Relaxed surfaces of In2Se3 (Cc)

Miller indices refer to the conventional cell with roughly a = 7.2 Å, b = 12.4 Å, c = 7.2 Å, beta = 109.2°. A slab's termination, or an adsorbate's site, needn't be the most stable one. Unless it was free, the lattice is the bulk crystal's, which may come from another functional.

A (010) slab (12 In and 18 Se atoms), relaxed in r2SCAN+rVV10:
30
Lattice="7.0782 0 0 2.3382 6.6972 0 0 0 30.8924" pbc="T T F"
Se 3.675 2.346 7.083
Se 8.04 5.897 7.222
In 1.563 3.513 7.694
Se 4.803 5.877 9.087
In 4.647 3.232 9.301
In 9.385 6.622 9.272
Se 7.162 2.512 9.59
In 3.502 0.141 11.315
Se 3.414 2.656 11.448
Se 8.196 5.635 11.409
Se 6.875 2.652 13.318
Se 4.664 5.647 13.349
In 7.052 0.139 13.426
Se 3.62 2.564 15.233
In 8.182 3.298 15.384
In 5.812 6.647 15.508
Se 8.328 5.913 15.66
Se 7.034 2.299 17.544
In 4.682 3.488 17.467
Se 4.505 6 17.574
Se 8.123 6.004 19.445
Se 3.488 2.286 19.484
In 8.21 3.489 19.577
Se 4.792 5.86 21.302
In 4.677 3.273 21.62
In 9.355 6.58 21.592
Se 7.173 2.529 21.806
In 3.933 0.164 23.199
Se 3.332 2.548 23.671
Se 8.383 5.695 23.809

A (110) slab (12 In and 18 Se atoms), relaxed in r2SCAN+rVV10 with the first 13 atoms held:
30
Lattice="7.0782 0 0 1.1691 6.9909 0 0 0 31.1289" pbc="T T F"
In 4.688 4.331 11.49
Se 7.206 4.098 12.201
Se 3.386 5.835 13.049
Se 5.756 0.475 13.939
In 7.058 2.601 14.361
Se 2.498 2.128 14.941
In 3.559 4.534 15.201
In 7.098 6.36 16.197
Se 5.911 4.013 16.276
Se 2.372 5.739 17.217
In 2.35 1.123 17.369
Se 4.868 0.89 18.08
Se 1.048 2.627 18.928
Se 6.489 0.623 7.198
Se 0.996 3.642 8.119
In 1.979 5.947 8.665
Se 4.607 5.443 9.06
In 4.997 0.589 9.287
In 1.174 2.471 10.323
Se 7.103 0.195 10.889
Se 3.647 1.953 11.141
Se 4.613 4.171 19.83
In 5.782 6.378 20.182
Se 1.285 5.981 20.722
In 1.302 1.325 21.059
In 4.815 3.171 22.134
Se 3.624 0.782 22.188
In 1.656 4.591 22.817
Se 7.189 2.525 23.133
Se 3.761 4.454 24.128

A (021) slab (12 In and 18 Se atoms), relaxed in r2SCAN+rVV10 with the first 10 atoms held:
30
Lattice="7.0936 0 0 1.2138 9.0729 0 0 0 27.3093" pbc="T T F"
Se 3.477 4.147 11.69
Se 2.32 7.698 12.329
In 5.993 4.489 12.384
In 4.635 8.352 13.081
Se 7.033 2.342 13.22
In 2.255 3.147 13.809
Se 5.857 6.326 14.257
In 1.279 7.047 14.539
Se 3.772 1.244 14.807
Se 2.605 5.034 15.619
Se 7.081 8.096 7.032
Se 4.65 2.807 7.808
Se 3.614 6.306 8.34
In 2.12 8.279 8.301
In 6.793 3.277 8.966
In 5.81 7.304 9.108
Se 1.17 1.329 9.801
In 3.668 2.113 10.086
Se 7.362 5.408 10.241
Se 4.925 0.022 11.019
Se 8.235 9.022 16.209
Se 5.925 3.787 16.775
In 2.405 0.231 16.949
Se 4.834 7.197 17.571
In 1.145 4.292 17.75
In 7.116 7.923 18.5
In 4.998 2.391 18.6
Se 2.398 2.153 18.735
Se 1.447 6.072 19.499
Se 6.116 0.819 20.154
